Relaxed structures from a DFT study of an adatom of Cl on free-standing monolayer GaSe

They can include metastable forms and reference structures, such as a clean host or a free molecule. Learned potentials proposed many of the starting structures, and made any amorphous part.

A slab (ClGa72Se72, net moment 1 μB), relaxed in HSE06:
145
Lattice="22.6561 0 0 -11.328 19.6207 0 0 0 21" pbc="T T F"
Se 0 2.206 6.745
Se 3.774 2.179 6.746
Se 7.551 2.182 6.73
Se 11.328 2.18 6.727
Se 15.104 2.182 6.729
Se 18.881 2.179 6.745
Se -1.891 5.448 6.748
Se 1.891 5.448 6.749
Se 5.665 5.449 6.73
Se 16.99 5.449 6.729
Se 9.44 5.451 6.725
Se 13.215 5.451 6.725
Se -3.776 8.722 6.725
Se 0 8.719 6.73
Se 3.776 8.722 6.726
Se 7.551 8.721 6.728
Se 11.328 8.72 6.725
Se 15.104 8.721 6.727
Se -5.663 11.99 6.725
Se -1.888 11.991 6.73
Se 1.888 11.99 6.73
Se 5.662 11.99 6.726
Se 9.442 11.99 6.731
Se 13.214 11.99 6.73
Se -7.556 15.26 6.749
Se -3.778 15.262 6.73
Se 0 15.261 6.73
Se 3.777 15.261 6.73
Se 7.556 15.259 6.75
Se 11.328 15.263 6.747
Se -9.417 18.518 6.746
Se -5.665 18.535 6.749
Se -1.887 18.53 6.725
Se 1.886 18.53 6.725
Se 5.664 18.534 6.748
Se 9.417 18.518 6.745
Ga 0 0 7.887
Ga 3.779 0.003 7.904
Ga 7.562 0.004 7.885
Ga 11.328 -0.001 7.879
Ga 15.094 0.004 7.885
Ga 18.876 0.003 7.902
Ga 1.891 3.271 7.903
Ga 5.668 3.272 7.889
Ga 9.441 3.272 7.88
Ga 13.214 3.272 7.88
Ga 16.988 3.273 7.888
Ga 20.764 3.272 7.902
Ga 0 6.545 7.893
Ga 3.784 6.547 7.886
Ga 7.554 6.541 7.881
Ga 11.328 6.541 7.879
Ga 15.101 6.541 7.88
Ga 18.872 6.547 7.885
Ga -5.664 9.811 7.879
Ga -1.889 9.81 7.883
Ga 1.888 9.81 7.883
Ga 5.663 9.811 7.881
Ga 9.441 9.808 7.881
Ga 13.215 9.808 7.88
Ga -3.777 13.081 7.882
Ga 0 13.081 7.882
Ga 3.776 13.081 7.883
Ga 7.55 13.07 7.886
Ga 11.328 13.076 7.889
Ga 15.106 13.07 7.885
Ga -5.661 16.349 7.893
Ga 5.66 16.349 7.893
Ga 9.441 16.347 7.904
Ga 13.215 16.347 7.904
Ga -1.888 16.351 7.883
Ga 1.888 16.351 7.883
Ga 7.564 0.001 10.339
Ga 11.328 -0.001 10.336
Ga 15.091 0.001 10.338
Ga 5.676 3.277 10.346
Ga 9.443 3.273 10.336
Ga 13.213 3.273 10.336
Ga 16.979 3.277 10.345
Ga 0 6.543 10.347
Ga 7.555 6.542 10.337
Ga 11.328 6.541 10.335
Ga 15.1 6.542 10.336
Ga -3.783 6.551 10.339
Ga 3.783 6.551 10.34
Ga -5.663 9.811 10.336
Ga -1.888 9.81 10.339
Ga 1.888 9.811 10.34
Ga 5.662 9.811 10.337
Ga 9.44 9.807 10.337
Ga 13.215 9.807 10.337
Ga -7.547 13.07 10.339
Ga -3.776 13.081 10.339
Ga 0 13.081 10.338
Ga 3.776 13.081 10.34
Ga 7.547 13.07 10.34
Ga 11.328 13.067 10.346
Ga -5.662 16.35 10.347
Ga 5.661 16.349 10.347
Ga -1.888 16.351 10.339
Ga 1.888 16.351 10.34
Ga 3.781 0.027 10.36
Ga 18.874 0.027 10.358
Ga 1.915 3.262 10.359
Ga 20.741 3.262 10.358
Ga 9.46 16.332 10.36
Ga 13.195 16.333 10.36
Se 3.794 2.191 11.523
Se 7.56 2.182 11.494
Se 11.328 2.18 11.488
Se 15.096 2.182 11.494
Se 18.862 2.19 11.522
Se -1.901 5.462 11.488
Se 1.9 5.462 11.489
Se 5.669 5.456 11.495
Se 9.442 5.452 11.49
Se 13.214 5.452 11.489
Se 16.986 5.456 11.494
Se -3.778 8.726 11.494
Se 0 8.724 11.496
Se 3.778 8.726 11.495
Se 7.551 8.721 11.489
Se 11.328 8.718 11.49
Se 15.104 8.721 11.488
Se -5.66 11.986 11.494
Se -1.888 11.991 11.49
Se 1.887 11.991 11.491
Se 5.66 11.986 11.495
Se 9.437 11.983 11.495
Se 13.219 11.983 11.495
Se -7.548 15.244 11.488
Se 7.548 15.244 11.489
Se 11.328 15.241 11.523
Se -3.773 15.259 11.495
Se 0 15.26 11.49
Se 3.772 15.259 11.496
Se -5.647 18.536 11.489
Se -1.882 18.53 11.494
Se 1.882 18.53 11.494
Se 5.647 18.536 11.488
Se -0.001 2.386 11.642
Se -9.261 18.428 11.646
Se 9.261 18.429 11.644
Ga 0 0 12.1
Cl -0.001 0.002 14.275

A slab (ClGa72Se72, charge -1), relaxed in r2SCAN+rVV10:
145
Lattice="22.5035 0 0 -11.2517 19.4886 0 0 0 21" pbc="T T F"
Se -3.75 8.663 6.749
Se 0 8.662 6.749
Se 3.751 8.663 6.749
Se -5.625 11.91 6.749
Se 5.626 11.91 6.749
Se 3.75 15.158 6.749
Se -1.875 18.406 6.749
Se 1.875 18.406 6.749
Se 0 2.115 6.763
Se 3.737 2.157 6.782
Se 7.495 2.168 6.757
Se 11.252 2.166 6.756
Se 15.009 2.168 6.756
Se 18.768 2.157 6.782
Se -1.877 5.407 6.772
Se 1.878 5.406 6.772
Se 5.625 5.407 6.756
Se 9.376 5.414 6.755
Se 13.128 5.414 6.755
Se 16.879 5.408 6.756
Se 7.502 8.662 6.756
Se 11.252 8.663 6.755
Se 15.002 8.662 6.756
Se -1.876 11.91 6.753
Se 1.876 11.91 6.753
Se 9.382 11.915 6.756
Se 13.122 11.915 6.756
Se -7.509 15.161 6.772
Se -3.75 15.158 6.75
Se 0 15.159 6.753
Se 7.509 15.16 6.773
Se 11.252 15.175 6.782
Se -9.422 18.433 6.769
Se -5.631 18.412 6.772
Se 5.632 18.412 6.772
Se 9.421 18.432 6.762
Ga 7.497 -0.001 7.911
Ga 15.007 -0.001 7.911
Ga -1.809 3.208 7.904
Ga 1.809 3.208 7.905
Ga 5.606 3.237 7.919
Ga 9.371 3.245 7.912
Ga 13.134 3.245 7.912
Ga 16.898 3.237 7.919
Ga -3.747 6.494 7.911
Ga 0 6.492 7.912
Ga 3.747 6.494 7.911
Ga 7.496 6.493 7.912
Ga 11.252 6.497 7.912
Ga 15.009 6.493 7.912
Ga -5.621 9.747 7.909
Ga -1.874 9.741 7.909
Ga 1.874 9.741 7.909
Ga 5.622 9.747 7.909
Ga 9.377 9.752 7.912
Ga 13.127 9.752 7.912
Ga -7.502 12.998 7.911
Ga -3.753 12.995 7.909
Ga 0 12.993 7.91
Ga 3.753 12.995 7.909
Ga 7.502 12.997 7.911
Ga 11.252 13.016 7.919
Ga -5.63 16.243 7.913
Ga -1.878 16.242 7.909
Ga 1.879 16.242 7.909
Ga 5.63 16.243 7.912
Ga -9.378 16.318 7.906
Ga 9.379 16.319 7.905
Ga -7.568 19.453 7.906
Ga 0 19.484 7.909
Ga 7.57 19.451 7.905
Ga 22.498 0.003 8.467
Ga 3.724 0.01 10.343
Ga 7.506 0 10.339
Ga 14.998 0 10.338
Ga 18.783 0.008 10.342
Ga 1.869 3.22 10.342
Ga 5.619 3.245 10.35
Ga 9.373 3.247 10.343
Ga 13.132 3.246 10.343
Ga 16.884 3.245 10.349
Ga 20.635 3.219 10.342
Ga -3.752 6.501 10.338
Ga 0 6.494 10.341
Ga 3.753 6.501 10.338
Ga 7.498 6.494 10.343
Ga 11.252 6.497 10.343
Ga 15.007 6.494 10.343
Ga -5.621 9.747 10.34
Ga -1.874 9.742 10.341
Ga 1.874 9.742 10.341
Ga 5.622 9.747 10.34
Ga 9.377 9.749 10.343
Ga 13.127 9.749 10.343
Ga -7.498 12.989 10.339
Ga -3.752 12.995 10.342
Ga 0 12.993 10.34
Ga 3.752 12.995 10.341
Ga 7.499 12.989 10.338
Ga 11.252 13.001 10.35
Ga -5.628 16.242 10.342
Ga -1.878 16.241 10.342
Ga 1.879 16.241 10.342
Ga 5.628 16.242 10.342
Ga 9.398 16.262 10.343
Ga 13.106 16.26 10.343
Ga 0.001 19.484 10.34
Se 3.751 2.167 11.521
Se 7.503 2.165 11.506
Se 11.252 2.164 11.497
Se 15.001 2.165 11.506
Se 18.753 2.166 11.519
Se -1.886 5.42 11.487
Se 1.887 5.421 11.487
Se 5.626 5.416 11.506
Se 9.377 5.414 11.501
Se 13.127 5.414 11.501
Se 16.878 5.416 11.505
Se -3.751 8.666 11.502
Se 0 8.664 11.503
Se 3.752 8.666 11.502
Se 7.5 8.663 11.497
Se 11.252 8.661 11.501
Se 15.004 8.663 11.497
Se -5.622 11.907 11.503
Se -1.875 11.91 11.497
Se 1.875 11.91 11.497
Se 5.623 11.907 11.502
Se 9.375 11.909 11.506
Se 13.129 11.909 11.506
Se -7.5 15.145 11.489
Se 7.501 15.145 11.487
Se -3.748 15.157 11.503
Se 0 15.158 11.497
Se 3.749 15.157 11.503
Se 11.252 15.158 11.52
Se -5.613 18.412 11.489
Se -1.87 18.405 11.503
Se 1.872 18.405 11.503
Se 5.615 18.413 11.487
Se 0 2.4 11.717
Se -9.174 18.29 11.717
Se 9.174 18.29 11.719
Ga 0 0.001 12.042
Cl 0.002 0.002 14.251

A slab (ClGa72Se72, charge -1), relaxed in r2SCAN+rVV10:
145
Lattice="22.5035 0 0 -11.2517 19.4886 0 0 0 21" pbc="T T F"
Se 0.015 2.156 7.047
Se 3.736 2.156 7.046
Se 7.498 2.155 6.974
Se 11.25 2.162 6.975
Se 15.004 2.162 6.976
Se 18.756 2.155 6.974
Se -1.866 5.415 6.974
Se 1.875 5.382 7.033
Se 5.616 5.415 6.974
Se 9.372 5.41 6.972
Se 13.127 5.411 6.969
Se 16.883 5.41 6.972
Se -3.747 8.662 6.975
Se 0.005 8.653 6.988
Se 3.746 8.653 6.988
Se 7.497 8.662 6.975
Se 11.25 8.662 6.969
Se 15.004 8.663 6.969
Se -5.624 11.913 6.976
Se -1.874 11.91 6.981
Se 1.876 11.907 6.984
Se 5.625 11.91 6.981
Se 9.374 11.912 6.976
Se 13.127 11.915 6.973
Se -7.494 15.165 6.973
Se -3.755 15.166 6.99
Se -0.002 15.159 6.984
Se 3.753 15.159 6.984
Se 7.506 15.166 6.99
Se 11.245 15.164 6.973
Se -9.377 18.422 7.044
Se -5.653 18.422 7.034
Se -1.885 18.406 6.989
Se 1.876 18.404 6.981
Se 5.635 18.406 6.989
Se 9.403 18.421 7.033
Ga 11.247 -0.001 8.14
Ga 15.007 -0.002 8.14
Ga 9.366 3.241 8.133
Ga 13.127 3.245 8.132
Ga 16.888 3.241 8.133
Ga -3.74 6.49 8.133
Ga 7.491 6.49 8.133
Ga 11.248 6.494 8.127
Ga 15.006 6.494 8.127
Ga -5.623 9.746 8.132
Ga -1.872 9.741 8.139
Ga 1.875 9.74 8.147
Ga 5.623 9.741 8.139
Ga 9.374 9.745 8.131
Ga 13.127 9.748 8.127
Ga -7.5 13.005 8.134
Ga -3.751 12.997 8.14
Ga 0 12.992 8.142
Ga 3.751 12.992 8.142
Ga 7.502 12.997 8.14
Ga 11.251 13.004 8.134
Ga -1.878 16.242 8.148
Ga 1.876 16.24 8.142
Ga 5.629 16.242 8.148
Ga 7.492 0.004 8.163
Ga 18.762 0.004 8.163
Ga 1.876 3.23 8.249
Ga 5.634 3.252 8.159
Ga 20.62 3.252 8.159
Ga 0 6.486 8.162
Ga 3.75 6.486 8.162
Ga -5.635 16.246 8.163
Ga 9.385 16.246 8.162
Ga 13.127 16.231 8.157
Ga 0.016 0.007 8.251
Ga 3.734 0.008 8.251
Ga 7.49 0.004 10.595
Ga 11.249 0 10.571
Ga 15.005 0 10.572
Ga 18.764 0.004 10.595
Ga -1.826 3.219 10.584
Ga 5.576 3.219 10.584
Ga 9.363 3.242 10.564
Ga 13.127 3.245 10.563
Ga 16.891 3.242 10.565
Ga -3.738 6.487 10.565
Ga 0.001 6.485 10.593
Ga 3.749 6.485 10.593
Ga 7.489 6.487 10.564
Ga 11.248 6.494 10.558
Ga 15.006 6.494 10.558
Ga -5.623 9.745 10.563
Ga -1.873 9.742 10.571
Ga 1.876 9.741 10.579
Ga 5.624 9.741 10.571
Ga 9.374 9.745 10.562
Ga 13.127 9.748 10.558
Ga -7.501 13.008 10.565
Ga -3.752 12.995 10.572
Ga 0 12.992 10.573
Ga 3.751 12.992 10.573
Ga 7.503 12.995 10.572
Ga 11.253 13.007 10.565
Ga -5.635 16.248 10.595
Ga -1.878 16.242 10.58
Ga 1.875 16.24 10.573
Ga 5.629 16.242 10.58
Ga 9.386 16.248 10.594
Ga -9.376 16.297 10.581
Ga 0.034 0.02 10.696
Ga 3.716 0.02 10.696
Ga 1.876 3.21 10.694
Se 7.503 2.174 11.733
Se 11.252 2.168 11.722
Se 15.002 2.168 11.722
Se 18.751 2.174 11.733
Se -1.883 5.411 11.733
Se 5.634 5.41 11.732
Se 9.377 5.414 11.717
Se 13.127 5.415 11.716
Se 16.877 5.414 11.717
Se -3.753 8.66 11.722
Se -0.002 8.667 11.736
Se 3.753 8.667 11.737
Se 7.504 8.66 11.721
Se 11.253 8.661 11.715
Se 15.001 8.661 11.716
Se -5.628 11.907 11.722
Se -1.876 11.909 11.728
Se 1.875 11.912 11.732
Se 5.627 11.909 11.728
Se 9.379 11.907 11.722
Se 13.127 11.909 11.717
Se -7.508 15.152 11.733
Se -3.747 15.153 11.737
Se 0.002 15.156 11.732
Se 3.749 15.156 11.732
Se 7.498 15.153 11.736
Se 11.259 15.152 11.733
Se -1.869 18.405 11.737
Se 1.875 18.406 11.728
Se 5.62 18.405 11.737
Se 1.875 5.43 11.768
Se -5.612 18.398 11.77
Se 9.363 18.398 11.769
Se -0.023 2.18 11.855
Se 3.773 2.18 11.856
Se -9.377 18.378 11.856
Cl 1.877 1.076 14.031

A slab (ClGa72Se72, charge -1), relaxed in HSE06:
145
Lattice="22.6561 0 0 -11.328 19.6207 0 0 0 21" pbc="T T F"
Se 0 2.146 6.723
Se 7.547 2.181 6.741
Se 11.328 2.18 6.744
Se 15.11 2.181 6.741
Se 5.662 5.446 6.741
Se 16.994 5.445 6.742
Se 9.44 5.45 6.742
Se 13.217 5.45 6.742
Se -3.776 8.722 6.737
Se 0 8.723 6.737
Se 3.776 8.723 6.737
Se 7.552 8.721 6.743
Se 11.328 8.721 6.742
Se 15.105 8.721 6.743
Se -5.662 11.99 6.737
Se -1.888 11.991 6.742
Se 1.888 11.991 6.742
Se 5.662 11.99 6.737
Se 9.443 11.995 6.741
Se 13.213 11.995 6.741
Se -3.774 15.26 6.737
Se 0 15.261 6.742
Se 3.774 15.26 6.737
Se -9.471 18.549 6.724
Se -1.886 18.53 6.737
Se 1.887 18.53 6.737
Se 9.471 18.549 6.724
Se 3.761 2.172 6.769
Se 18.895 2.172 6.771
Se -1.891 5.447 6.758
Se 1.891 5.447 6.758
Se -7.557 15.26 6.758
Se 7.557 15.26 6.758
Se 11.328 15.278 6.77
Se -5.666 18.536 6.758
Se 5.666 18.536 6.758
Ga 7.549 -0.002 7.892
Ga 15.108 -0.002 7.892
Ga -1.814 3.23 7.878
Ga 1.814 3.23 7.876
Ga 5.645 3.26 7.895
Ga 9.433 3.267 7.892
Ga 13.223 3.267 7.892
Ga 17.011 3.26 7.897
Ga -3.772 6.539 7.892
Ga 0 6.537 7.891
Ga 3.773 6.539 7.891
Ga 7.545 6.537 7.892
Ga 11.328 6.541 7.892
Ga 15.111 6.537 7.892
Ga -5.66 9.813 7.891
Ga -1.887 9.808 7.891
Ga 1.887 9.808 7.891
Ga 5.66 9.813 7.89
Ga 9.44 9.819 7.892
Ga 13.216 9.819 7.892
Ga -7.552 13.085 7.891
Ga -3.778 13.083 7.891
Ga 0 13.081 7.892
Ga 3.778 13.084 7.891
Ga 7.552 13.085 7.891
Ga 11.328 13.103 7.896
Ga -9.438 16.435 7.876
Ga -5.667 16.353 7.891
Ga -1.891 16.351 7.891
Ga 1.891 16.351 7.891
Ga 5.667 16.353 7.891
Ga 9.438 16.435 7.877
Ga -7.623 19.578 7.876
Ga 0 19.616 7.891
Ga 7.624 19.577 7.877
Ga 0 0.001 8.435
Ga 3.744 0.008 10.34
Ga 7.555 -0.001 10.344
Ga 15.101 -0.001 10.344
Ga 18.914 0.007 10.341
Ga 1.878 3.239 10.34
Ga 20.779 3.239 10.341
Ga 5.661 3.269 10.35
Ga 9.436 3.268 10.348
Ga 13.221 3.268 10.348
Ga -3.776 6.544 10.344
Ga 0 6.538 10.345
Ga 3.777 6.544 10.344
Ga 7.547 6.538 10.348
Ga 11.328 6.541 10.347
Ga 15.109 6.538 10.348
Ga -5.659 9.813 10.347
Ga -1.886 9.808 10.348
Ga 1.886 9.808 10.348
Ga 5.659 9.813 10.347
Ga 9.44 9.816 10.348
Ga 13.216 9.816 10.348
Ga -7.549 13.079 10.344
Ga -3.777 13.084 10.348
Ga 0 13.081 10.347
Ga 3.777 13.084 10.348
Ga 7.549 13.078 10.344
Ga 11.328 13.084 10.35
Ga -5.666 16.352 10.345
Ga -1.891 16.351 10.348
Ga 1.891 16.351 10.348
Ga 5.666 16.352 10.345
Ga 9.462 16.376 10.341
Ga 13.194 16.375 10.34
Ga 0 19.616 10.347
Ga 16.995 3.269 10.351
Se 3.777 2.181 11.506
Se 7.553 2.18 11.503
Se 11.328 2.179 11.496
Se 15.103 2.18 11.504
Se 18.879 2.181 11.507
Se -1.897 5.454 11.484
Se 1.897 5.453 11.483
Se 5.664 5.452 11.503
Se 9.44 5.451 11.498
Se 13.216 5.451 11.499
Se 16.992 5.452 11.504
Se -3.776 8.724 11.502
Se 0 8.722 11.503
Se 3.776 8.724 11.502
Se 7.551 8.721 11.496
Se 11.328 8.72 11.498
Se 15.105 8.721 11.496
Se -5.661 11.989 11.502
Se -1.888 11.991 11.498
Se 1.888 11.991 11.498
Se 5.661 11.989 11.502
Se 9.438 11.99 11.503
Se 13.218 11.99 11.503
Se -7.554 15.251 11.483
Se -3.775 15.26 11.503
Se 0 15.261 11.498
Se 3.775 15.26 11.503
Se 7.554 15.251 11.483
Se 11.328 15.259 11.506
Se -5.657 18.538 11.483
Se -1.885 18.53 11.502
Se 1.885 18.53 11.502
Se 5.657 18.538 11.483
Se 0.001 2.408 11.717
Se -9.243 18.417 11.714
Se 9.242 18.417 11.719
Ga -0.001 0 12.071
Cl 0.002 -0.001 14.277

A slab (ClGa72Se72, charge -1), relaxed in HSE06:
145
Lattice="22.6561 0 0 -11.328 19.6207 0 0 0 21" pbc="T T F"
Se 0.016 2.171 7.039
Se 3.76 2.171 7.038
Se 7.547 2.172 6.969
Se 11.326 2.177 6.967
Se 15.106 2.177 6.968
Se 18.885 2.172 6.97
Se -1.879 5.45 6.97
Se 1.888 5.418 7.028
Se 9.435 5.447 6.965
Se 13.216 5.448 6.962
Se 16.997 5.447 6.966
Se 5.655 5.45 6.969
Se -3.772 8.72 6.967
Se 0.004 8.711 6.981
Se 3.772 8.712 6.98
Se 7.548 8.72 6.967
Se 11.326 8.721 6.961
Se 15.106 8.721 6.962
Se -5.662 11.993 6.967
Se -1.887 11.991 6.972
Se 1.888 11.988 6.975
Se 5.663 11.991 6.972
Se 9.438 11.993 6.966
Se 13.216 11.996 6.964
Se -7.547 15.268 6.967
Se -3.781 15.269 6.98
Se -0.002 15.262 6.975
Se 3.778 15.262 6.975
Se 7.557 15.269 6.98
Se 11.323 15.268 6.967
Se -9.44 18.549 7.038
Se -5.692 18.547 7.028
Se -1.898 18.531 6.981
Se 1.888 18.53 6.973
Se 5.674 18.532 6.981
Se 9.468 18.547 7.028
Ga 7.543 0.004 8.149
Ga 11.323 -0.001 8.124
Ga 15.108 -0.001 8.125
Ga 18.889 0.004 8.149
Ga 5.668 3.272 8.147
Ga 9.43 3.264 8.12
Ga 13.216 3.267 8.117
Ga 17.002 3.264 8.12
Ga 20.764 3.272 8.148
Ga -3.766 6.535 8.12
Ga 0.001 6.53 8.149
Ga 3.775 6.53 8.149
Ga 7.542 6.535 8.12
Ga 11.324 6.538 8.113
Ga 15.108 6.538 8.113
Ga -5.661 9.812 8.116
Ga -1.885 9.807 8.124
Ga 1.888 9.806 8.132
Ga 5.661 9.807 8.124
Ga 9.437 9.812 8.116
Ga 13.216 9.814 8.112
Ga -7.551 13.092 8.119
Ga -3.777 13.085 8.124
Ga 0 13.081 8.126
Ga 3.776 13.081 8.126
Ga 7.553 13.085 8.124
Ga 11.327 13.092 8.119
Ga 13.216 16.344 8.145
Ga -5.672 16.356 8.148
Ga -1.892 16.353 8.132
Ga 1.888 16.351 8.126
Ga 5.668 16.353 8.132
Ga 9.448 16.356 8.148
Ga 0.018 0.01 8.241
Ga 3.758 0.01 8.24
Ga 1.888 3.25 8.239
Ga 7.54 0.004 10.605
Ga 11.324 -0.001 10.58
Ga 15.108 -0.001 10.581
Ga 18.892 0.004 10.605
Ga -1.836 3.24 10.597
Ga 5.611 3.24 10.597
Ga 9.425 3.262 10.575
Ga 13.216 3.267 10.572
Ga 17.007 3.262 10.576
Ga -3.762 6.531 10.576
Ga 0.002 6.528 10.605
Ga 3.774 6.529 10.605
Ga 7.538 6.531 10.575
Ga 11.324 6.538 10.568
Ga 15.108 6.538 10.568
Ga -5.661 9.812 10.571
Ga -1.886 9.808 10.58
Ga 1.888 9.807 10.588
Ga 5.662 9.808 10.58
Ga 9.437 9.812 10.571
Ga 13.216 9.815 10.568
Ga -7.553 13.097 10.574
Ga -3.777 13.084 10.58
Ga 0 13.08 10.582
Ga 3.776 13.08 10.582
Ga 7.553 13.084 10.58
Ga 11.329 13.097 10.574
Ga -9.44 16.41 10.594
Ga -5.674 16.359 10.604
Ga -1.891 16.353 10.588
Ga 1.888 16.351 10.582
Ga 5.667 16.352 10.588
Ga 9.45 16.358 10.604
Ga 0.035 0.019 10.712
Ga 3.741 0.019 10.711
Ga 1.889 3.231 10.71
Se 7.553 2.187 11.737
Se 11.328 2.183 11.723
Se 15.104 2.183 11.724
Se 18.879 2.187 11.738
Se -1.895 5.448 11.738
Se 5.671 5.447 11.737
Se 9.44 5.45 11.719
Se 13.216 5.451 11.718
Se 16.992 5.45 11.719
Se -3.778 8.719 11.723
Se -0.002 8.726 11.739
Se 3.778 8.726 11.739
Se 7.554 8.719 11.723
Se 11.329 8.72 11.717
Se 15.103 8.72 11.717
Se -5.666 11.989 11.723
Se -1.889 11.99 11.729
Se 1.888 11.992 11.733
Se 5.665 11.99 11.729
Se 9.442 11.989 11.723
Se 13.216 11.991 11.718
Se -7.558 15.256 11.736
Se -3.773 15.256 11.738
Se 0.002 15.26 11.733
Se 3.774 15.26 11.733
Se 7.549 15.256 11.738
Se 11.334 15.255 11.736
Se -1.882 18.53 11.739
Se 1.888 18.531 11.73
Se 5.658 18.53 11.739
Se 1.888 5.468 11.773
Se -5.649 18.522 11.774
Se 9.425 18.521 11.774
Se -0.023 2.193 11.862
Se 3.799 2.193 11.863
Se -9.44 18.501 11.861
Cl 1.891 1.077 14.039

A slab (ClGa72Se72, charge +1), relaxed in HSE06:
145
Lattice="22.6561 0 0 -11.328 19.6207 0 0 0 21" pbc="T T F"
Se 3.798 2.193 6.726
Se 7.56 2.185 6.729
Se 11.328 2.181 6.724
Se 15.096 2.184 6.729
Se 18.859 2.193 6.726
Se 0 2.312 6.731
Se 5.672 5.455 6.729
Se 9.443 5.452 6.722
Se 13.213 5.452 6.723
Se 16.984 5.455 6.729
Se -3.777 8.724 6.721
Se 0 8.714 6.73
Se 3.777 8.724 6.721
Se 7.553 8.72 6.724
Se 11.328 8.717 6.723
Se 15.103 8.72 6.724
Se -5.662 11.988 6.721
Se -1.888 11.99 6.727
Se 1.888 11.99 6.727
Se 5.662 11.988 6.722
Se 9.44 11.982 6.729
Se 13.216 11.981 6.729
Se 11.328 15.236 6.727
Se -3.781 15.264 6.73
Se 0 15.261 6.727
Se 3.782 15.264 6.73
Se -9.325 18.465 6.732
Se -1.885 18.53 6.721
Se 1.885 18.53 6.721
Se 9.325 18.465 6.732
Se -1.894 5.448 6.752
Se 1.895 5.448 6.752
Se -7.557 15.256 6.752
Se 7.557 15.256 6.753
Se -5.662 18.537 6.752
Se 5.663 18.537 6.753
Ga 0 0 7.042
Ga 7.58 0.009 7.889
Ga 11.328 0.003 7.88
Ga 15.076 0.009 7.889
Ga 3.853 0.065 7.935
Ga 18.803 0.065 7.936
Ga 1.983 3.304 7.935
Ga 5.701 3.291 7.893
Ga 9.451 3.279 7.883
Ga 13.205 3.279 7.883
Ga 16.955 3.291 7.893
Ga 20.674 3.304 7.935
Ga 7.565 6.546 7.883
Ga 11.328 6.54 7.881
Ga 15.091 6.546 7.883
Ga 0 6.552 7.902
Ga 3.798 6.56 7.889
Ga 18.859 6.56 7.889
Ga -1.89 9.812 7.882
Ga 1.89 9.812 7.882
Ga 5.666 9.809 7.88
Ga 9.442 9.796 7.883
Ga 13.214 9.796 7.883
Ga 16.99 9.809 7.88
Ga 11.328 13.038 7.894
Ga -3.775 13.079 7.882
Ga 0 13.081 7.881
Ga 3.775 13.079 7.883
Ga 7.546 13.052 7.889
Ga 15.11 13.052 7.889
Ga -5.654 16.345 7.902
Ga 5.654 16.345 7.903
Ga 9.458 16.252 7.936
Ga 13.198 16.252 7.936
Ga -1.886 16.351 7.882
Ga 1.886 16.351 7.883
Ga 7.576 0.005 10.343
Ga 11.328 0.002 10.338
Ga 15.081 0.005 10.344
Ga 9.45 3.278 10.34
Ga 13.206 3.278 10.34
Ga 7.564 6.545 10.34
Ga 11.328 6.54 10.338
Ga 15.093 6.545 10.34
Ga 3.792 6.558 10.343
Ga 18.865 6.558 10.343
Ga -5.665 9.81 10.338
Ga -1.889 9.813 10.34
Ga 1.889 9.813 10.34
Ga 5.665 9.81 10.338
Ga 9.442 9.798 10.34
Ga 13.215 9.798 10.34
Ga -3.775 13.078 10.34
Ga 0 13.081 10.337
Ga 3.775 13.078 10.34
Ga 7.544 13.058 10.344
Ga 15.112 13.058 10.344
Ga -1.885 16.351 10.34
Ga 1.885 16.351 10.34
Ga 3.802 0.039 10.389
Ga 18.854 0.04 10.39
Ga 1.935 3.273 10.389
Ga 5.691 3.286 10.354
Ga 16.965 3.286 10.354
Ga 20.721 3.273 10.389
Ga 0 6.55 10.354
Ga 11.328 13.05 10.354
Ga -5.656 16.346 10.354
Ga 5.656 16.346 10.355
Ga 9.461 16.309 10.39
Ga 13.195 16.309 10.389
Se 3.805 2.197 11.544
Se 7.565 2.183 11.498
Se 11.328 2.18 11.494
Se 15.091 2.183 11.499
Se 18.851 2.197 11.544
Se -1.904 5.468 11.494
Se 1.904 5.468 11.494
Se 5.673 5.46 11.498
Se 9.444 5.452 11.497
Se 13.212 5.453 11.497
Se 16.983 5.46 11.499
Se -3.779 8.729 11.498
Se 0 8.726 11.498
Se 3.779 8.728 11.498
Se 7.552 8.721 11.494
Se 11.328 8.716 11.497
Se 15.105 8.721 11.494
Se -5.658 11.984 11.498
Se -1.887 11.991 11.492
Se 1.887 11.991 11.492
Se 5.658 11.984 11.498
Se 9.436 11.978 11.499
Se 13.22 11.978 11.499
Se -7.545 15.238 11.495
Se 7.545 15.238 11.495
Se 11.328 15.227 11.544
Se -3.771 15.258 11.498
Se 0 15.259 11.492
Se 3.771 15.258 11.499
Se -5.641 18.536 11.495
Se -1.879 18.529 11.498
Se 1.879 18.529 11.498
Se 5.641 18.536 11.495
Se 0 2.377 11.611
Se -9.27 18.433 11.612
Se 9.269 18.432 11.612
Ga 0 0 12.125
Cl 0.001 0.001 14.279
